Relaxed point defects in Pt2Zn3MgO8 (Cmm2)

Each is one defect in a periodic cell, named by the atoms that it adds and removes. Nearby atoms may have rearranged, and its site needn't be the most stable one. Unless it was free, the lattice is the bulk crystal's, which may come from another functional.

One interstitial Pt atom (Mg8O64Pt17Zn24, charge +2), loosely relaxed in r2SCAN:
113
Lattice="-11.9602 0 0 -5.9801 -6.1033 8.5221 -5.9801 6.1033 8.5221" pbc="T T T"
Pt -1.566 0.005 0.01
Pt -10.512 0.023 0.117
Pt -3.11 -1.51 2.112
O -7.618 -0.035 2.139
O -4.452 0.025 2.102
O -1.737 0.006 2.066
O -10.295 -0.022 2.175
Pt -8.938 1.505 2.193
Zn -12.005 -0.048 3.408
Zn -6.018 -0.011 3.452
O -3.139 -1.582 4.11
O -3.06 1.637 4.126
O -8.965 -1.716 4.177
O -8.992 1.548 4.189
Zn -10.533 -3.007 4.34
Zn -13.576 -2.896 4.329
O -12.025 -1.704 4.278
O -11.959 1.603 4.274
Zn -13.383 2.898 4.273
Zn -10.481 2.952 4.342
Zn -7.503 -3.115 4.37
O -6.03 -1.643 4.441
O -6.044 1.675 4.437
Zn -7.588 2.939 4.433
Zn -4.509 2.963 4.384
Zn -8.991 -0.093 5.288
Zn -15.041 0.002 5.263
Mg -12.041 -1.558 6.288
Mg -11.991 1.482 6.275
Pt -12.069 -4.6 6.438
Mg -6.056 -4.53 6.383
O -10.701 -3.153 6.398
O -13.405 -3.11 6.383
O -7.404 -3.031 6.441
O -4.674 -3.03 6.424
O -10.614 -0.06 6.409
O -13.442 -0.024 6.438
O -13.332 3.032 6.363
O -10.625 3.076 6.387
O -7.346 3.071 6.422
Pt -12.008 4.527 6.431
Pt -6.027 -1.546 6.456
O -7.393 -0.022 6.473
O -4.676 -0.006 6.484
Pt -6.03 1.525 6.474
O -4.677 2.984 6.481
Mg -6.004 4.569 6.473
Zn -9.049 -3.097 7.429
Zn -14.951 3.112 7.42
Zn -9.013 3.071 7.439
Zn -15.016 -3.095 7.452
O -12.004 -1.393 8.375
Pt -13.491 -0.017 8.433
Pt -10.509 -0.018 8.392
O -12.001 1.35 8.356
O -12.049 -4.711 8.456
O -6.042 -4.736 8.546
O -9.069 -1.413 8.527
O -6.007 -1.413 8.493
Mg -16.508 -0.012 8.522
Mg -7.467 -0.018 8.498
O -9.039 1.36 8.472
O -6.008 1.395 8.495
O -12.051 4.671 8.455
Mg -13.487 6.077 8.533
Mg -10.596 6.086 8.525
O -9.046 -4.74 8.605
O -14.947 -1.416 8.605
O -14.919 1.401 8.59
O -9.032 4.733 8.588
O -6.029 4.76 8.55
O -14.992 -4.719 8.678
O -15.018 4.723 8.678
Zn -11.982 -3.071 9.446
Zn -12.027 3.031 9.435
Zn -17.933 -3.021 9.519
Zn -17.961 3.022 9.511
O -13.537 -0.018 10.538
O -10.349 0.012 10.465
O -7.697 0.04 10.525
Pt -9.023 1.589 10.508
Pt -9.068 -4.565 10.645
O -7.688 -3.074 10.593
Pt -14.887 -1.565 10.636
Pt -8.976 -1.531 10.553
O -16.223 -0.044 10.561
Pt -14.936 1.509 10.623
O -10.396 3.071 10.608
O -7.718 3.102 10.569
O -16.244 -3.053 10.708
O -13.561 -3.083 10.728
O -10.362 -3.028 10.667
O -16.285 3.004 10.678
O -13.615 3.027 10.686
Pt -14.937 4.535 10.705
Zn -11.845 0.094 11.868
Zn -16.905 0.015 12.372
O -20.493 -1.606 12.498
O -8.932 1.714 12.482
Zn -19.503 0.222 12.59
O -15.154 1.483 12.638
O -14.829 -1.617 12.659
O -17.839 -1.576 12.936
O -18.045 1.511 12.932
O -12.051 1.638 12.889
Zn -10.537 2.981 12.871
O -11.221 -1.294 13.092
Zn -14.845 -0.034 13.905
Pt -21.441 -0.677 13.986
O -19.465 -0.109 14.94
O -16.644 -0.015 14.965
O -13.367 -0.012 15.072
O -10.705 0.134 15.245

One interstitial Pt atom (Mg8O64Pt17Zn24, charge +3, atomic moments summing to 1 μB), loosely relaxed in r2SCAN:
113
Lattice="-11.9602 0 0 -5.9801 -6.1033 8.5221 -5.9801 6.1033 8.5221" pbc="T T T"
Pt -10.446 -0.004 0.041
Pt -1.505 -0.004 0.035
Mg -7.416 -0.004 0.065
Mg -4.517 -0.004 0.059
O -10.244 -0.004 2.097
O -7.573 -0.003 2.129
O -4.363 -0.003 2.134
O -1.675 -0.003 2.095
Pt -8.903 -1.543 2.16
Pt -3.034 -1.542 2.152
Pt -8.903 1.536 2.159
Pt -3.034 1.537 2.152
Zn -11.938 -0.005 3.406
Zn -5.987 -0.005 3.444
O -3.046 -1.659 4.151
O -8.872 -1.641 4.151
O -8.871 1.639 4.15
O -3.047 1.657 4.151
Zn -4.534 -3.047 4.345
Zn -13.447 -2.927 4.339
O -11.933 -1.68 4.256
O -11.933 1.671 4.256
Zn -13.447 2.919 4.338
Zn -4.538 3.042 4.346
Zn -10.401 -2.921 4.365
O -5.997 -1.663 4.411
O -5.998 1.652 4.411
Zn -10.402 2.914 4.364
Zn -8.917 -0.001 5.25
Zn -15.001 -0.001 5.254
Mg -11.957 -1.525 6.268
Mg -11.958 1.517 6.268
Mg -6 -4.563 6.435
O -13.307 -3.106 6.383
O -10.584 -3.076 6.374
O -7.336 -3.061 6.389
O -4.623 -3.05 6.405
Pt -5.984 -1.554 6.431
O -13.381 -0.004 6.401
O -10.546 -0.004 6.386
Pt -5.985 1.545 6.432
O -4.625 3.042 6.407
O -13.309 3.097 6.384
O -10.586 3.066 6.373
O -7.338 3.052 6.389
Mg -6.002 4.556 6.433
Pt -11.93 -4.565 6.512
O -7.326 -0.004 6.45
O -4.639 -0.004 6.453
Pt -11.933 4.555 6.512
Zn -14.945 -3.112 7.423
Zn -8.966 -3.088 7.429
Zn -14.947 3.102 7.424
Zn -8.967 3.078 7.428
O -11.97 -1.367 8.35
Pt -13.473 -0.004 8.389
Pt -10.469 -0.003 8.376
O -11.97 1.36 8.351
O -17.94 -4.749 8.534
O -11.928 -4.678 8.521
O -9.017 -1.406 8.523
O -5.983 -1.424 8.465
Mg -16.499 -0.004 8.479
Mg -7.43 -0.004 8.467
O -9.017 1.398 8.523
O -5.982 1.417 8.465
O -17.94 4.742 8.534
O -11.928 4.67 8.521
O -14.944 -4.729 8.64
O -8.959 -4.724 8.635
O -14.92 -1.412 8.554
O -14.921 1.403 8.555
O -14.945 4.72 8.641
O -8.959 4.715 8.634
Zn -17.941 -3.026 9.519
Zn -11.958 -3.024 9.47
Zn -17.94 3.019 9.52
Zn -11.958 3.018 9.471
Pt -9.009 -1.539 10.545
O -16.26 -0.002 10.512
O -13.606 -0.004 10.46
O -10.38 -0.003 10.452
O -7.716 -0.004 10.474
Pt -9.008 1.533 10.544
Pt -14.947 -1.546 10.584
Pt -14.946 1.54 10.586
O -16.255 -3.054 10.685
O -10.343 -3.057 10.687
O -13.578 -3.024 10.702
O -7.671 -3.032 10.682
O -16.253 3.048 10.685
O -13.577 3.017 10.704
O -7.67 3.027 10.679
O -10.342 3.052 10.688
Zn -12.12 -0.007 11.713
Zn -16.802 -0.011 12.369
O -15.078 -1.533 12.618
O -8.927 -1.455 12.559
O -15.065 1.534 12.619
O -8.915 1.46 12.559
Pt -19.459 -0.002 12.812
Zn -13.405 -2.968 12.868
O -11.825 -1.498 12.889
O -11.808 1.481 12.891
Zn -13.407 2.961 12.87
O -18.032 -1.463 13.006
O -18.023 1.449 13.006
Zn -10.17 0.007 13.341
Zn -14.811 0.001 13.937
O -16.535 -0.005 15.035
O -19.225 -0.004 15.093
O -13.344 -0.002 15.096
O -10.67 -0.005 15.134

O in place of one Mg atom (Mg7O65Pt16Zn24, charge -2), loosely relaxed in r2SCAN:
112
Lattice="-11.9602 0 0 -5.9801 -6.1033 8.5221 -5.9801 6.1033 8.5221" pbc="T T T"
Mg -4.69 0.005 0.093
O -10.318 0.013 2.027
O -1.644 0.015 2.026
Pt -8.967 -1.515 2.138
Pt -3 -1.514 2.132
O -4.316 0.037 2.14
O -7.688 0.018 2.292
Zn -11.95 0.003 3.396
Zn -6.023 -0.009 3.375
O -3.012 -1.613 4.134
O -3.022 1.643 4.123
O -8.955 1.654 4.127
O -8.969 -1.625 4.159
Zn -10.503 -2.992 4.349
O -11.982 -1.621 4.308
O -11.987 1.643 4.277
Zn -13.463 3.015 4.324
Zn -10.511 3.008 4.267
Zn -7.488 3.102 4.34
Zn -7.5 -3.09 4.37
Zn -4.49 -3.092 4.357
Zn -13.446 -3.004 4.355
O -5.982 -1.643 4.407
O -5.981 1.645 4.401
Zn -14.967 0.017 5.24
Zn -8.961 0.026 5.219
Mg -11.968 -1.507 6.308
Mg -11.958 1.535 6.288
O -10.566 3.044 6.302
O -13.32 -3.061 6.42
O -10.614 -3.042 6.414
O -7.34 -3.027 6.43
O -4.627 -3.016 6.41
Pt -5.987 -1.529 6.424
Pt -5.985 1.553 6.42
O -7.338 3.049 6.416
O -4.621 3.035 6.396
O -13.316 3.07 6.383
Pt -11.968 -4.565 6.45
O -13.389 0.022 6.471
O -10.549 0.019 6.469
O -7.351 0.015 6.454
O -4.626 0.011 6.452
Zn -9 -3.066 7.447
Zn -14.937 3.117 7.447
Zn -9.001 3.096 7.427
Zn -14.942 -3.099 7.462
O -11.47 4.262 8.251
O -5.969 -4.723 8.384
O -11.855 -4.575 8.436
O -11.973 -1.322 8.416
O -11.977 1.377 8.439
O -5.976 4.753 8.392
O -5.995 -1.386 8.457
Mg -16.505 0.014 8.505
Pt -13.489 0.023 8.469
Pt -10.46 0.025 8.465
Mg -7.439 0.022 8.502
O -5.99 1.427 8.461
O -15.007 -4.673 8.618
O -8.973 -4.729 8.601
O -14.96 -1.366 8.576
O -8.98 -1.36 8.58
O -14.969 1.402 8.597
O -8.98 1.411 8.592
O -15.042 4.663 8.639
O -8.943 4.75 8.61
Zn -17.933 -3.043 9.425
Zn -17.928 3.077 9.444
O -12.267 4.936 9.357
Zn -11.992 -3.032 9.455
Zn -12.01 2.951 9.716
Pt -14.931 -4.568 10.633
Pt -8.981 -4.549 10.642
O -16.307 -3.037 10.608
O -13.627 -3.021 10.646
O -7.623 -3.027 10.618
Pt -14.998 -1.523 10.625
Pt -8.945 -1.516 10.632
O -16.367 -0.012 10.583
O -13.636 0.015 10.559
O -10.31 0.02 10.557
O -7.599 0.014 10.581
Pt -8.935 1.546 10.649
O -7.624 3.072 10.645
O -10.3 -3.023 10.653
Pt -15.032 1.526 10.656
O -13.695 3.008 10.723
O -10.277 3.045 10.705
O -16.328 3.058 10.655
Zn -17.969 0.035 11.919
Zn -11.974 0.006 11.944
O -15.005 -1.61 12.626
O -8.96 -1.612 12.628
O -8.94 1.628 12.647
O -15.02 1.617 12.656
Zn -10.491 -2.992 12.848
O -11.983 -1.636 12.82
O -11.976 1.657 12.812
O -17.997 -1.618 12.855
O -17.959 1.652 12.917
Zn -20.846 -0.001 13.803
Zn -14.99 -0.001 13.783
Mg -11.949 -1.506 14.823
Mg -11.949 1.521 14.821
Pt -17.921 -1.547 14.881
O -19.245 -0.019 14.92
O -16.576 0.001 15.001
O -13.381 0.01 14.981
O -10.516 0.007 14.976
Pt -22.374 0.01 16.981
Pt -13.464 0.016 16.981

O in place of one Mg atom (Mg7O65Pt16Zn24, charge -1, atomic moments summing to 0.9 μB), loosely relaxed in r2SCAN:
112
Lattice="-11.9602 0 0 -5.9801 -6.1033 8.5221 -5.9801 6.1033 8.5221" pbc="T T T"
Mg -4.667 -0.005 0.094
O -10.314 0.014 2.029
O -1.642 0.015 2.027
Pt -8.963 -1.517 2.133
Pt -2.996 -1.514 2.133
O -4.315 0.036 2.14
O -7.687 0.021 2.276
Zn -11.953 0.001 3.398
Zn -6.019 -0.006 3.375
O -3.009 -1.615 4.136
O -3.024 1.646 4.123
O -8.958 1.654 4.121
O -8.966 -1.622 4.151
Zn -10.496 -2.987 4.342
O -11.976 -1.632 4.31
O -11.984 1.644 4.28
Zn -13.464 3.01 4.321
Zn -10.514 3.01 4.265
Zn -7.49 3.108 4.342
Zn -7.496 -3.092 4.364
Zn -4.49 -3.089 4.354
Zn -13.449 -2.996 4.355
O -5.983 -1.643 4.405
O -5.987 1.647 4.4
Zn -14.971 0.02 5.244
Zn -8.963 0.027 5.227
Mg -11.97 -1.506 6.312
Mg -11.962 1.532 6.292
O -10.577 3.056 6.302
O -13.322 -3.07 6.425
O -10.625 -3.064 6.411
O -7.342 -3.025 6.422
O -4.628 -3.014 6.406
Pt -5.989 -1.527 6.421
Pt -5.988 1.554 6.418
O -7.343 3.048 6.415
O -4.624 3.035 6.397
O -13.32 3.074 6.381
Pt -11.945 4.553 6.362
Pt -11.977 -4.576 6.461
O -13.39 0.018 6.472
O -10.548 0.016 6.471
O -7.352 0.015 6.452
O -4.629 0.012 6.451
Zn -8.993 -3.064 7.444
Zn -14.942 3.108 7.445
Zn -9.002 3.095 7.429
Zn -14.953 -3.088 7.462
O -11.471 4.256 8.252
O -5.966 -4.724 8.385
O -11.845 -4.572 8.419
O -11.971 -1.325 8.416
O -11.976 1.372 8.44
O -5.973 4.759 8.394
O -5.995 -1.388 8.453
Mg -16.505 0.015 8.504
Pt -13.49 0.021 8.469
Pt -10.457 0.024 8.469
Mg -7.439 0.022 8.502
O -5.989 1.429 8.457
O -15.009 -4.669 8.622
O -8.974 -4.726 8.602
O -14.96 -1.368 8.579
O -8.982 -1.365 8.581
O -14.965 1.401 8.6
O -8.983 1.412 8.596
O -15.048 4.664 8.64
O -8.94 4.751 8.613
O -12.263 4.936 9.346
Zn -17.937 -3.041 9.425
Zn -17.93 3.078 9.439
Zn -11.993 -3.024 9.466
Zn -12.003 2.942 9.723
Pt -14.929 -4.564 10.634
Pt -8.979 -4.55 10.644
O -16.307 -3.039 10.611
O -13.625 -3.023 10.645
O -10.299 -3.025 10.646
O -7.624 -3.028 10.621
Pt -14.998 -1.525 10.625
Pt -8.944 -1.515 10.63
O -16.363 -0.009 10.587
O -13.639 0.016 10.559
O -10.308 0.021 10.559
O -7.595 0.014 10.587
Pt -8.932 1.544 10.648
O -7.62 3.07 10.65
Pt -15.029 1.533 10.653
O -13.69 3.01 10.722
O -10.271 3.044 10.707
O -16.328 3.062 10.658
Zn -17.961 0.033 11.91
Zn -11.974 0.005 11.94
O -15.009 -1.612 12.628
O -8.958 -1.613 12.629
O -8.928 1.631 12.648
O -15.029 1.624 12.656
Zn -10.492 -2.992 12.848
O -11.982 -1.637 12.819
O -11.972 1.66 12.808
O -18.001 -1.615 12.862
O -17.957 1.644 12.953
Zn -20.873 -0.002 13.793
Zn -14.984 -0.002 13.783
Mg -11.953 -1.506 14.824
Mg -11.951 1.523 14.821
O -19.239 -0.009 14.906
O -16.579 -0.001 15.004
O -13.382 0.012 14.982
O -10.517 0.009 14.979
Pt -22.375 0.013 16.983
Pt -13.46 0.018 16.982

O in place of one Zn atom (Mg8O65Pt16Zn23, charge -2), loosely relaxed in r2SCAN:
112
Lattice="-11.9602 0 0 -5.9801 -6.1033 8.5221 -5.9801 6.1033 8.5221" pbc="T T T"
O -10.309 -0.002 1.932
O -7.645 -0.002 2.03
O -4.279 -0.002 2.007
O -1.619 -0.002 1.989
Zn -11.839 -0.002 3.407
O -8.87 -1.644 3.937
O -8.873 1.644 3.94
O -3.013 -1.618 4.093
Zn -7.278 -0.003 4.097
O -3.016 1.614 4.094
Zn -13.422 -2.982 4.325
Zn -4.537 -3.012 4.305
Zn -10.406 -2.909 4.348
O -11.943 -1.635 4.288
O -11.945 1.631 4.288
Zn -10.409 2.907 4.347
Zn -13.424 2.979 4.326
Zn -4.539 3.005 4.304
Zn -7.468 -3.057 4.353
Zn -7.47 3.054 4.353
O -6.023 -1.575 4.531
O -6.027 1.57 4.529
Zn -15.048 -0.003 5.209
O -8.272 -0.013 5.831
Mg -11.961 -1.489 6.3
Mg -11.962 1.487 6.3
Pt -11.927 -4.554 6.413
O -13.277 -3.057 6.398
O -10.589 -3.055 6.407
O -4.595 -3.066 6.387
O -13.276 3.055 6.398
O -10.59 3.052 6.407
O -4.596 3.06 6.386
Pt -11.927 4.551 6.413
O -7.3 -3.039 6.466
Pt -5.922 -1.563 6.531
O -13.469 -0.001 6.461
Pt -5.923 1.557 6.529
O -7.301 3.035 6.465
O -16.537 -0.002 6.557
O -10.714 -0.001 6.591
O -7.179 -0.004 6.742
Zn -14.921 -3.046 7.396
Zn -8.961 -2.973 7.43
Zn -14.922 3.04 7.394
Zn -8.962 2.972 7.43
O -11.941 -4.694 8.448
O -5.978 -4.744 8.375
O -11.994 -1.361 8.448
O -11.995 1.359 8.447
O -11.941 4.692 8.448
O -5.979 4.74 8.375
O -14.949 -4.745 8.452
Pt -13.495 -0.002 8.463
Pt -10.492 0 8.516
O -14.949 4.74 8.45
O -8.941 -4.705 8.56
O -17.911 -1.412 8.588
O -14.956 -1.395 8.593
Mg -16.481 -0.002 8.587
O -17.911 1.408 8.586
O -14.955 1.391 8.593
O -8.942 4.702 8.559
O -8.986 -1.364 8.651
Mg -7.408 -0.002 8.723
O -8.985 1.362 8.651
Zn -17.952 -3.089 9.494
Zn -11.941 -3.066 9.458
Zn -17.951 3.085 9.493
Zn -11.941 3.063 9.458
Pt -14.931 -4.55 10.52
Pt -14.931 4.547 10.518
Pt -8.973 -4.586 10.614
O -10.293 -3.059 10.641
O -16.283 -3.047 10.606
O -13.615 -3.038 10.563
Pt -14.966 -1.534 10.643
O -13.605 -0.002 10.564
Pt -14.966 1.532 10.642
O -16.282 3.045 10.604
O -13.614 3.035 10.564
O -10.293 3.057 10.642
Pt -8.972 4.582 10.613
O -7.614 -3.049 10.67
Pt -8.948 -1.539 10.697
O -16.308 -0.001 10.657
O -10.29 -0.002 10.658
O -7.605 -0.002 10.738
Pt -8.948 1.536 10.698
O -7.613 3.045 10.67
Zn -17.889 -0.002 12.001
Zn -11.951 -0.002 11.962
O -14.969 -1.63 12.645
O -14.97 1.63 12.645
O -8.939 -1.661 12.69
O -8.94 1.658 12.69
O -11.973 -1.683 12.783
O -11.973 1.678 12.783
O -17.894 -1.674 12.922
O -17.895 1.67 12.922
Zn -14.956 0 13.744
Zn -20.889 -0.002 13.752
Mg -11.953 -1.525 14.782
Mg -11.953 1.521 14.782
O -19.258 -0.001 14.947
O -13.369 -0.001 14.949
O -10.552 -0.002 14.908
O -16.556 -0.001 14.972
Pt -22.406 -0.003 16.897
Pt -13.464 -0.002 16.95
Mg -19.367 -0.002 17.005
Mg -16.472 -0.001 17.035

O in place of one Zn atom (Mg8O65Pt16Zn23, charge -1, atomic moments summing to 0.9 μB), loosely relaxed in r2SCAN:
112
Lattice="-11.9602 0 0 -5.9801 -6.1033 8.5221 -5.9801 6.1033 8.5221" pbc="T T T"
O -10.306 -0.002 1.938
O -7.644 -0.002 2.029
O -4.28 -0.002 2.016
O -1.621 -0.002 1.995
Zn -11.852 -0.002 3.396
O -8.853 -1.647 3.943
O -8.856 1.645 3.944
O -3.026 -1.62 4.103
Zn -7.289 -0.003 4.082
O -3.027 1.617 4.104
Zn -7.474 -3.079 4.346
Zn -13.422 -2.984 4.325
Zn -4.535 -3.017 4.302
Zn -10.411 -2.918 4.341
O -11.941 -1.634 4.288
O -11.943 1.631 4.287
Zn -10.413 2.916 4.339
Zn -13.423 2.981 4.326
Zn -4.536 3.013 4.302
Zn -7.475 3.075 4.346
O -6.047 -1.569 4.533
O -6.049 1.565 4.532
Zn -15.031 -0.002 5.224
O -8.323 -0.008 5.84
Mg -11.95 -1.505 6.298
Mg -11.95 1.502 6.298
Pt -11.929 -4.557 6.409
O -13.278 -3.059 6.396
O -10.584 -3.059 6.403
O -4.606 -3.042 6.388
O -4.607 3.038 6.388
O -13.278 3.057 6.397
O -10.584 3.056 6.402
Pt -11.928 4.555 6.409
O -7.307 -3.039 6.462
Pt -5.938 -1.565 6.52
O -13.429 -0.001 6.46
Pt -5.939 1.561 6.52
O -7.308 3.035 6.46
O -16.549 -0.002 6.553
O -10.664 -0.001 6.587
O -7.207 -0.002 6.717
Zn -14.921 -3.045 7.398
Zn -8.965 -2.993 7.439
Zn -14.921 3.04 7.397
Zn -8.965 2.99 7.438
O -11.941 -4.694 8.443
O -5.979 -4.743 8.378
O -11.979 -1.359 8.439
O -11.978 1.355 8.439
O -11.942 4.691 8.443
O -5.979 4.739 8.378
O -14.953 -4.741 8.46
Pt -13.485 -0.002 8.458
Pt -10.474 -0.002 8.515
O -14.954 4.737 8.459
O -8.94 -4.707 8.571
O -17.91 -1.416 8.574
O -14.948 -1.392 8.592
O -8.975 -1.366 8.649
Mg -16.477 -0.002 8.584
O -17.909 1.412 8.573
O -14.948 1.387 8.593
O -8.975 1.363 8.648
O -8.94 4.703 8.57
Mg -7.398 -0.002 8.73
Zn -17.952 -3.089 9.499
Zn -11.94 -3.069 9.453
Zn -17.952 3.085 9.498
Zn -11.941 3.065 9.453
Pt -14.932 -4.552 10.522
Pt -14.931 4.548 10.523
Pt -8.974 -4.588 10.622
O -10.295 -3.061 10.643
O -16.28 -3.047 10.608
O -13.613 -3.037 10.563
Pt -14.964 -1.533 10.643
O -13.602 -0.002 10.556
O -10.296 -0.002 10.637
Pt -14.964 1.53 10.644
O -16.279 3.044 10.606
O -13.613 3.033 10.562
O -10.295 3.057 10.644
Pt -8.973 4.584 10.621
O -7.616 -3.048 10.675
Pt -8.948 -1.544 10.698
O -16.308 -0.002 10.652
O -7.609 -0.002 10.738
Pt -8.948 1.54 10.698
O -7.615 3.043 10.675
Zn -17.889 -0.001 11.996
Zn -11.954 -0.002 11.956
O -14.966 -1.63 12.642
O -14.967 1.627 12.642
O -8.946 -1.663 12.69
O -8.946 1.66 12.689
O -11.968 -1.684 12.787
O -11.968 1.68 12.788
O -17.895 -1.674 12.92
O -17.896 1.67 12.92
Zn -20.887 -0.001 13.757
Zn -14.957 -0.001 13.754
Mg -11.954 -1.522 14.79
Mg -11.954 1.519 14.79
O -19.259 -0.001 14.946
O -10.549 -0.002 14.915
O -16.556 -0.001 14.974
O -13.369 -0.001 14.955
Pt -22.41 -0.001 16.907
Mg -19.367 -0.002 17.002
Mg -16.475 -0.002 17.04
Pt -13.463 -0.002 16.956

O in place of one Pt atom (Mg8O65Pt15Zn24, charge -2, atomic moments summing to 1.8 μB), loosely relaxed in r2SCAN:
112
Lattice="-11.9602 0 0 -5.9801 -6.1033 8.5221 -5.9801 6.1033 8.5221" pbc="T T T"
O -10.426 -0.196 1.945
O -1.664 0.013 2.006
O -7.468 -0.202 2.076
O -4.357 0.012 2.073
Zn -11.835 0.008 3.33
Zn -6.1 -0.02 3.392
O -9.526 1.407 3.579
O -8.935 -1.702 4.122
O -3.024 -1.603 4.102
O -3.03 1.642 4.104
Zn -4.489 -3.089 4.342
Zn -13.447 -2.963 4.345
Zn -10.507 -3.016 4.3
O -11.961 -1.608 4.312
O -12.022 1.641 4.28
Zn -13.485 3.02 4.337
O -5.965 -1.644 4.436
O -5.929 1.638 4.403
O -8.55 1.399 4.459
Zn -14.971 0.018 5.224
Zn -8.915 -0.332 5.448
Mg -11.983 -1.507 6.296
Mg -11.957 1.537 6.271
O -7.312 3.049 6.35
O -10.601 3.08 6.312
Pt -11.962 -4.544 6.439
O -13.319 -3.053 6.421
O -10.6 -3.049 6.399
O -7.329 -3.017 6.416
O -4.613 -3.022 6.406
Pt -5.957 -1.538 6.445
O -13.388 0.028 6.449
Pt -5.967 1.555 6.421
O -4.612 3.039 6.404
O -13.322 3.089 6.408
Pt -11.965 4.582 6.423
O -10.544 -0.004 6.466
O -7.306 -0.009 6.517
O -4.605 0.012 6.476
Zn -8.97 3.064 7.344
Zn -8.974 -3.06 7.436
Zn -14.962 -3.128 7.504
Zn -14.945 3.087 7.46
O -5.984 -4.747 8.399
O -11.958 -1.326 8.388
Pt -13.473 0.02 8.449
O -11.956 1.382 8.388
O -11.95 4.705 8.441
O -6.004 4.744 8.387
Mg -10.526 -6.091 8.517
O -14.969 -4.757 8.484
O -11.927 -4.647 8.471
O -5.988 -1.387 8.467
Mg -16.496 0.011 8.533
Pt -10.448 0.022 8.458
Mg -7.413 0.026 8.545
O -5.978 1.443 8.461
Mg -13.436 -6.003 8.646
O -8.973 -4.711 8.58
O -14.943 -1.367 8.585
O -8.973 -1.364 8.582
O -14.951 1.4 8.589
O -8.971 1.411 8.575
O -14.941 4.731 8.603
O -8.973 4.718 8.568
Zn -17.906 -3.048 9.436
Zn -12.072 -3.026 9.499
Zn -17.925 3.091 9.468
Zn -11.988 3.096 9.473
O -13.581 0.011 10.532
O -10.307 0.026 10.537
Pt -9.003 -4.559 10.626
O -10.306 -3.021 10.628
O -7.648 -3.044 10.626
Pt -14.986 -1.542 10.626
Pt -8.948 -1.512 10.634
O -16.352 0.03 10.599
O -7.6 0.024 10.606
Pt -14.975 1.531 10.638
Pt -8.943 1.553 10.633
O -10.307 3.056 10.639
O -7.634 3.076 10.645
Pt -14.922 4.58 10.639
Pt -8.999 4.589 10.625
O -13.571 -2.913 10.686
O -16.466 -2.804 10.662
O -16.317 3.034 10.655
O -13.59 3.024 10.658
Zn -17.919 0.031 11.905
Zn -11.981 0.019 11.883
O -14.994 -1.693 12.632
O -8.941 -1.592 12.635
O -14.983 1.589 12.639
O -8.93 1.646 12.631
Zn -16.618 -3.005 12.653
Zn -13.338 -2.956 12.698
O -11.913 -1.596 12.831
O -11.943 1.636 12.822
Zn -13.42 2.976 12.833
Zn -10.453 -2.981 12.855
O -18.013 -1.586 12.93
O -17.963 1.652 12.938
Zn -14.973 -0.043 13.74
Zn -20.901 0.039 13.803
Mg -11.941 -1.492 14.827
Mg -11.938 1.515 14.82
O -19.287 0.014 15.022
O -16.579 0.01 14.977
O -13.387 0.006 14.967
O -10.526 0.019 14.971
Pt -22.39 0.017 16.995
Pt -13.478 0.002 16.967

O in place of one Pt atom (Mg8O65Pt15Zn24, charge -4), loosely relaxed in r2SCAN:
112
Lattice="-11.9602 0 0 -5.9801 -6.1033 8.5221 -5.9801 6.1033 8.5221" pbc="T T T"
O -7.325 -0.465 1.947
O -10.359 -0.164 1.947
O -4.308 0.024 2.026
O -1.643 0.008 1.997
Zn -11.742 -0.028 3.303
Zn -6.649 0.132 3.601
O -8.63 0.798 3.874
O -8.957 -1.818 4.089
O -3.038 -1.597 4.086
O -3.002 1.65 4.093
Zn -10.454 2.93 4.162
Zn -10.535 -3.055 4.277
Zn -13.468 -2.976 4.327
Zn -4.538 -3.018 4.302
O -11.975 -1.632 4.301
O -11.95 1.577 4.276
Zn -13.396 2.984 4.284
O -6.038 -1.578 4.445
O -5.933 1.701 4.452
O -8.831 1.971 4.785
Zn -15.014 0.023 5.203
Zn -9.004 -0.308 5.388
Mg -12.006 -1.521 6.279
Mg -11.949 1.518 6.257
Pt -11.969 -4.557 6.422
O -13.33 -3.064 6.395
O -10.609 -3.056 6.391
O -7.342 -3.029 6.415
O -4.623 -3.002 6.372
Pt -5.99 -1.531 6.445
O -13.414 0.015 6.432
O -4.596 3.035 6.417
O -13.311 3.068 6.377
O -10.634 3.077 6.39
Pt -11.956 4.568 6.393
O -10.581 -0.04 6.478
O -7.344 0.001 6.518
O -4.631 0.005 6.463
Pt -5.98 1.577 6.458
O -7.224 3.134 6.543
Zn -8.959 3.026 7.299
Zn -8.981 -3.056 7.428
Zn -14.923 3.068 7.438
Zn -14.976 -3.145 7.483
O -11.921 -4.655 8.45
O -5.963 -4.727 8.408
O -11.972 -1.344 8.371
Pt -13.489 0.001 8.436
O -11.972 1.372 8.383
O -11.939 4.704 8.39
O -5.98 4.766 8.413
O -14.925 -4.76 8.463
O -6 -1.41 8.483
Mg -16.508 -0.021 8.519
Pt -10.472 0.007 8.46
Mg -7.424 0.008 8.545
O -5.983 1.41 8.49
Mg -13.429 -6.027 8.596
O -8.961 -4.706 8.564
O -14.955 -1.391 8.555
O -8.99 -1.375 8.585
O -14.971 1.376 8.564
O -8.985 1.388 8.578
O -14.944 4.714 8.563
O -8.953 4.728 8.552
Zn -17.961 3.085 9.439
Zn -17.839 -3.041 9.514
Zn -12.072 -3.041 9.492
Zn -12.011 3.135 9.468
O -13.589 0.02 10.511
O -10.324 0.021 10.542
Pt -8.984 -4.563 10.614
O -10.296 -3.032 10.626
O -7.629 -3.027 10.635
Pt -14.982 -1.551 10.617
Pt -8.949 -1.518 10.64
O -16.387 -0.004 10.574
O -7.615 0.024 10.614
Pt -15.014 1.499 10.617
Pt -8.96 1.556 10.63
O -16.365 3.006 10.631
O -13.613 2.952 10.614
O -10.318 3.069 10.62
O -7.639 3.06 10.643
Pt -14.922 4.525 10.601
Pt -8.995 4.6 10.603
O -16.383 -2.924 10.714
O -13.515 -2.872 10.687
Zn -17.903 -0.033 11.914
Zn -12.005 0.019 11.885
O -14.972 -1.554 12.61
O -8.914 -1.597 12.638
O -15.007 1.574 12.615
O -8.966 1.664 12.626
Zn -13.368 -2.913 12.702
O -11.952 1.656 12.809
Zn -13.436 2.966 12.821
Zn -10.447 -2.98 12.852
O -17.938 -1.666 12.901
O -11.885 -1.573 12.857
O -17.985 1.615 12.919
Zn -20.912 0.046 13.779
Zn -14.956 -0.008 13.76
Mg -11.903 -1.467 14.838
Mg -11.923 1.534 14.817
O -19.288 0.008 14.973
O -16.577 0.011 14.972
O -13.366 0.036 14.968
O -10.519 0.045 14.961
Pt -22.368 0.032 16.997
Mg -16.497 0.006 17.034
Pt -13.454 0.014 16.966
